Relaxed structures from a DFT study of CO2 adsorbed on Al/Co-terminated CoAl(110)

They can include metastable forms and reference structures, such as a clean host or a free molecule. Learned potentials proposed many of the starting structures, and made any amorphous part.

A slab (Al32CCo32O2), relaxed in rev-vdW-DF2 with the first 32 atoms held:
67
Lattice="9.8332 0 0 -3.2777 9.2708 0 0 0 22.5" pbc="T T F"
Al 0 0 6
Co 2.458 0 6
Al 4.917 0 6
Co 7.375 0 6
Co -0.819 2.318 6
Al 1.639 2.318 6
Co 4.097 2.318 6
Al 6.555 2.318 6
Al -1.639 4.635 6
Co 0.819 4.635 6
Al 3.278 4.635 6
Co 5.736 4.635 6
Co -2.458 6.953 6
Al 0 6.953 6
Co 2.458 6.953 6
Al 4.917 6.953 6
Co 0.819 1.159 8.007
Al 3.278 1.159 8.007
Co 5.736 1.159 8.007
Al 8.194 1.159 8.007
Al 0 3.477 8.007
Co 2.458 3.477 8.007
Al 4.917 3.477 8.007
Co 7.375 3.477 8.007
Co -0.819 5.794 8.007
Al 1.639 5.794 8.007
Co 4.097 5.794 8.007
Al 6.555 5.794 8.007
Al -1.639 8.112 8.007
Co 0.819 8.112 8.007
Al 3.278 8.112 8.007
Co 5.736 8.112 8.007
Al 0 0 10.022
Co 2.455 0.004 9.999
Al 4.91 0.001 10.019
Co -0.807 2.319 9.989
Al 1.642 2.318 10.011
Co 4.096 2.315 9.995
Al 6.557 2.32 9.988
Al -1.634 4.639 10.027
Co 0.826 4.637 9.999
Al 3.269 4.616 9.984
Co 5.742 4.645 10.021
Al 0.001 6.955 9.998
Co 2.471 6.957 10.018
Al 4.915 6.955 9.995
Co 7.354 6.95 10.045
Co 4.086 9.256 10.029
Co 0.839 1.174 11.936
Co 5.762 1.188 11.914
Co 7.38 3.434 11.917
Co 2.475 3.478 11.93
Co -0.77 5.819 11.93
Co 4.153 5.799 11.927
Co 5.733 8.043 11.942
Co 0.806 8.086 11.929
Al 3.306 1.15 12.132
Al 8.216 1.164 12.088
Al 0.005 3.496 12.13
Al 4.929 3.477 12.133
Al -1.635 8.112 12.134
Al 1.69 5.799 12.157
Al 3.185 8.174 12.294
Al 6.704 5.667 12.453
C 4.903 6.687 13.41
O 4.425 7.901 13.731
O 5.897 6.194 14.098

A slab (Al32CCo32O2), relaxed in rev-vdW-DF2 with the first 32 atoms held:
67
Lattice="9.8332 0 0 -3.2777 9.2708 0 0 0 22.5" pbc="T T F"
Al 0 0 6
Co 2.458 0 6
Al 4.917 0 6
Co 7.375 0 6
Co -0.819 2.318 6
Al 1.639 2.318 6
Co 4.097 2.318 6
Al 6.555 2.318 6
Al -1.639 4.635 6
Co 0.819 4.635 6
Al 3.278 4.635 6
Co 5.736 4.635 6
Co -2.458 6.953 6
Al 0 6.953 6
Co 2.458 6.953 6
Al 4.917 6.953 6
Co 0.819 1.159 8.007
Al 3.278 1.159 8.007
Co 5.736 1.159 8.007
Al 8.194 1.159 8.007
Al 0 3.477 8.007
Co 2.458 3.477 8.007
Al 4.917 3.477 8.007
Co 7.375 3.477 8.007
Co -0.819 5.794 8.007
Al 1.639 5.794 8.007
Co 4.097 5.794 8.007
Al 6.555 5.794 8.007
Al -1.639 8.112 8.007
Co 0.819 8.112 8.007
Al 3.278 8.112 8.007
Co 5.736 8.112 8.007
Al -0.003 0.007 10.018
Co 7.369 0.01 9.992
Co -0.82 2.324 10.003
Al 1.637 2.32 9.999
Co 4.101 2.311 9.999
Al 6.553 2.319 10.005
Al 3.285 4.628 10.019
Co 5.739 4.635 9.996
Al 8.182 4.625 10.008
Co 0.816 4.656 10.031
Co 2.447 6.942 10.03
Co 7.374 6.948 9.992
Al -0.004 6.954 10.02
Al 4.916 6.959 9.988
Co -0.807 9.266 10.014
Al 1.635 9.263 10.041
Co 0.82 1.206 11.936
Co 5.754 1.192 11.94
Co 2.438 3.436 11.925
Co 7.352 3.465 11.934
Co 4.138 5.835 11.911
Co 5.697 8.104 11.922
Co -0.88 5.857 11.988
Co 0.715 8.082 11.997
Al 3.284 1.147 12.143
Al 8.212 1.163 12.141
Al -0.019 3.526 12.147
Al 4.89 3.499 12.136
Al 3.272 8.14 12.1
Al -1.736 8.156 12.122
Al 1.76 5.724 12.208
Al 6.553 5.8 12.15
O 1.036 6.801 13.543
C -0.295 6.254 13.752
O -0.746 6.175 14.858

A slab (Al32CCo32O2), relaxed in rev-vdW-DF2 with the first 32 atoms held:
67
Lattice="9.8332 0 0 -3.2777 9.2708 0 0 0 22.5" pbc="T T F"
Al 0 0 6
Co 2.458 0 6
Al 4.917 0 6
Co 7.375 0 6
Co -0.819 2.318 6
Al 1.639 2.318 6
Co 4.097 2.318 6
Al 6.555 2.318 6
Al -1.639 4.635 6
Co 0.819 4.635 6
Al 3.278 4.635 6
Co 5.736 4.635 6
Co -2.458 6.953 6
Al 0 6.953 6
Co 2.458 6.953 6
Al 4.917 6.953 6
Co 0.819 1.159 8.007
Al 3.278 1.159 8.007
Co 5.736 1.159 8.007
Al 8.194 1.159 8.007
Al 0 3.477 8.007
Co 2.458 3.477 8.007
Al 4.917 3.477 8.007
Co 7.375 3.477 8.007
Co -0.819 5.794 8.007
Al 1.639 5.794 8.007
Co 4.097 5.794 8.007
Al 6.555 5.794 8.007
Al -1.639 8.112 8.007
Co 0.819 8.112 8.007
Al 3.278 8.112 8.007
Co 5.736 8.112 8.007
Al 4.92 0.008 10.012
Co 7.373 0.002 9.99
Co -0.82 2.323 10.024
Al 1.635 2.314 10.007
Co 4.098 2.317 9.99
Al 6.548 2.312 10.006
Al 3.28 4.639 10.008
Co 5.737 4.634 9.996
Al 8.19 4.623 10.019
Co -2.446 6.944 9.985
Al 0.01 6.96 10.018
Co 2.454 6.953 10.024
Al 4.923 6.958 9.999
Co -0.816 9.269 9.998
Al 6.553 9.265 10.002
Co 0.814 4.638 10.076
Co 0.808 1.137 11.919
Co 5.73 1.169 11.942
Co 2.466 3.465 11.903
Co 7.317 3.453 11.919
Co -0.869 5.829 11.939
Co 4.125 5.819 11.917
Co 5.735 8.109 11.924
Co 0.812 8.167 11.926
Al 8.182 1.131 12.133
Al 3.267 1.173 12.14
Al 4.895 3.486 12.139
Al 6.552 5.806 12.133
Al -1.66 8.114 12.13
Al 3.298 8.139 12.127
Al 1.73 5.834 12.23
Al -0.02 3.391 12.258
C -0.073 5.295 13.541
O -0.293 4.095 14.011
O 0.974 5.955 13.976
